Relaxed surfaces of Sr2Ca3V3O13 (P63/m)

Miller indices refer to the conventional cell with roughly a = 10.0 Å, c = 7.0 Å. A slab's termination, or an adsorbate's site, needn't be the most stable one. Unless it was free, the lattice is the bulk crystal's, which may come from another functional.

A (0001) slab with H added as an adsorbate (12 Ca, 1 H, 52 O, 8 Sr and 12 V atoms, net moment 1 μB), relaxed in r2SCAN+U with the first 25 atoms held:
85
Lattice="9.7846 0 0 -4.8923 8.4737 0 0 0 29.8728" pbc="T T F"
Sr 4.885 2.823 6.709
O 2.905 1.092 6.94
O 7.369 1.969 6.936
O 4.378 5.403 6.942
O -0.486 3.733 8.113
O 1.889 6.185 8.127
O -1.423 7.02 8.124
V 3.597 0.242 8.239
V 7.767 2.995 8.231
V 3.295 5.227 8.239
O 4.883 8.472 8.214
O 5.196 0.902 8.378
Ca 1.195 2.091 8.422
O 3.068 3.512 8.375
O 6.398 4.053 8.372
Ca 6.097 6.383 8.423
Ca 2.471 8.465 8.424
O 2.745 0.77 9.622
O 7.734 1.997 9.617
O 4.18 5.696 9.622
Sr -0.01 5.641 9.74
Sr 4.889 2.825 10.147
O 0.699 2.715 10.584
O -2.906 6.51 10.588
O 2.201 7.737 10.592
O -1.405 4.451 11.705
O 1.729 5.041 11.706
O -0.339 7.454 11.697
Ca 2.429 0.041 11.887
O 5.978 1.457 11.904
Ca 8.529 2.084 11.885
O 3.158 2.566 11.902
V 1.631 3.33 11.863
O 5.525 4.454 11.905
V -2.835 5.394 11.866
Ca 3.709 6.349 11.889
V 1.19 8.227 11.865
O 9.783 0 12.06
O 0.744 2.98 13.272
O -2.691 6.34 13.274
O 1.928 7.63 13.277
Sr -0.003 5.65 13.598
Sr 4.886 2.825 13.776
O 2.959 0.843 14.093
O 7.571 2.139 14.095
O 4.136 5.489 14.096
O 9.778 0.001 15.3
V 3.691 0.246 15.508
Ca 1.173 2.127 15.48
V 7.72 3.079 15.505
O -0.638 4.017 15.467
V 3.252 5.148 15.509
O 1.725 5.913 15.472
Ca -3.644 6.392 15.482
O -1.102 7.014 15.47
Ca 2.453 8.434 15.482
O 5.219 1.019 15.684
O 3.154 3.438 15.676
O 6.29 4.021 15.674
O 2.667 0.734 16.773
O 7.799 1.956 16.777
O 4.188 5.775 16.78
Sr -0.006 5.646 17.224
Sr 4.893 2.834 17.644
O 0.711 2.765 17.757
O -2.869 6.475 17.762
O 2.147 7.718 17.758
Ca 2.376 0.007 18.933
Ca 8.589 2.06 18.935
Ca 3.704 6.417 18.935
O -1.524 4.406 18.99
O 1.831 4.963 18.983
O -0.322 7.583 18.979
V 1.596 3.251 19.137
V -2.886 5.47 19.145
V 1.278 8.236 19.136
O 6.31 1.457 19.259
O 2.993 2.282 19.255
O 5.362 4.745 19.27
O -0.001 0.003 19.422
H 0.003 0.003 20.387
O 0.512 3.09 20.437
O -2.476 6.491 20.44
O 1.957 7.377 20.436
Sr -0.004 5.654 20.655

A (0001) slab (12 Ca, 52 O, 8 Sr and 12 V atoms), relaxed in r2SCAN+U with the first 25 atoms held:
84
Lattice="9.7846 0 0 -4.8923 8.4737 0 0 0 29.8728" pbc="T T F"
Sr 4.885 2.823 6.709
O 2.905 1.092 6.94
O 7.369 1.969 6.936
O 4.378 5.403 6.942
O -0.486 3.733 8.113
O 1.889 6.185 8.127
O -1.423 7.02 8.124
V 3.597 0.242 8.239
V 7.767 2.995 8.231
V 3.295 5.227 8.239
O 4.883 8.472 8.214
O 5.196 0.902 8.378
Ca 1.195 2.091 8.422
O 3.068 3.512 8.375
O 6.398 4.053 8.372
Ca 6.097 6.383 8.423
Ca 2.471 8.465 8.424
O 2.745 0.77 9.622
O 7.734 1.997 9.617
O 4.18 5.696 9.622
Sr -0.01 5.641 9.74
Sr 4.889 2.825 10.147
O 0.699 2.715 10.584
O -2.906 6.51 10.588
O 2.201 7.737 10.592
O -1.405 4.451 11.705
O 1.729 5.04 11.707
O -0.339 7.455 11.699
Ca 2.428 0.041 11.888
O 5.98 1.458 11.903
Ca 8.53 2.084 11.887
O 3.157 2.563 11.901
V 1.631 3.329 11.864
O 5.523 4.455 11.905
V -2.836 5.395 11.866
Ca 3.709 6.349 11.89
V 1.191 8.227 11.866
O 9.783 0 12.059
O 0.742 2.977 13.271
O -2.691 6.34 13.274
O 1.932 7.632 13.277
Sr -0.005 5.65 13.598
Sr 4.888 2.824 13.772
O 2.949 0.843 14.096
O 7.576 2.134 14.096
O 4.141 5.497 14.098
O 9.78 0 15.313
V 3.694 0.247 15.506
Ca 1.175 2.125 15.481
V 7.72 3.078 15.505
O -0.64 4.019 15.466
V 3.251 5.147 15.506
O 1.724 5.909 15.467
Ca -3.647 6.389 15.483
O -1.098 7.017 15.469
Ca 2.457 8.431 15.483
O 5.224 1.018 15.668
O 3.155 3.436 15.666
O 6.288 4.02 15.667
O 2.691 0.744 16.784
O 7.792 1.961 16.782
O 4.181 5.767 16.784
Sr -0.005 5.648 17.224
Sr 4.887 2.826 17.633
O 2.132 7.7 17.75
O 0.704 2.772 17.751
O -2.857 6.479 17.752
Ca 2.409 0.008 18.946
Ca 8.568 2.09 18.946
Ca 3.686 6.382 18.946
O -1.52 4.421 18.993
O 1.814 4.958 18.995
O -0.317 7.57 18.995
V 1.586 3.244 19.136
V -2.888 5.478 19.136
V 1.282 8.229 19.135
O 9.78 0.001 19.158
O 6.304 1.45 19.249
O 2.991 2.287 19.253
O 5.366 4.738 19.253
O 0.499 3.074 20.432
O -2.491 6.501 20.433
O 1.973 7.376 20.432
Sr -0.007 5.648 20.663
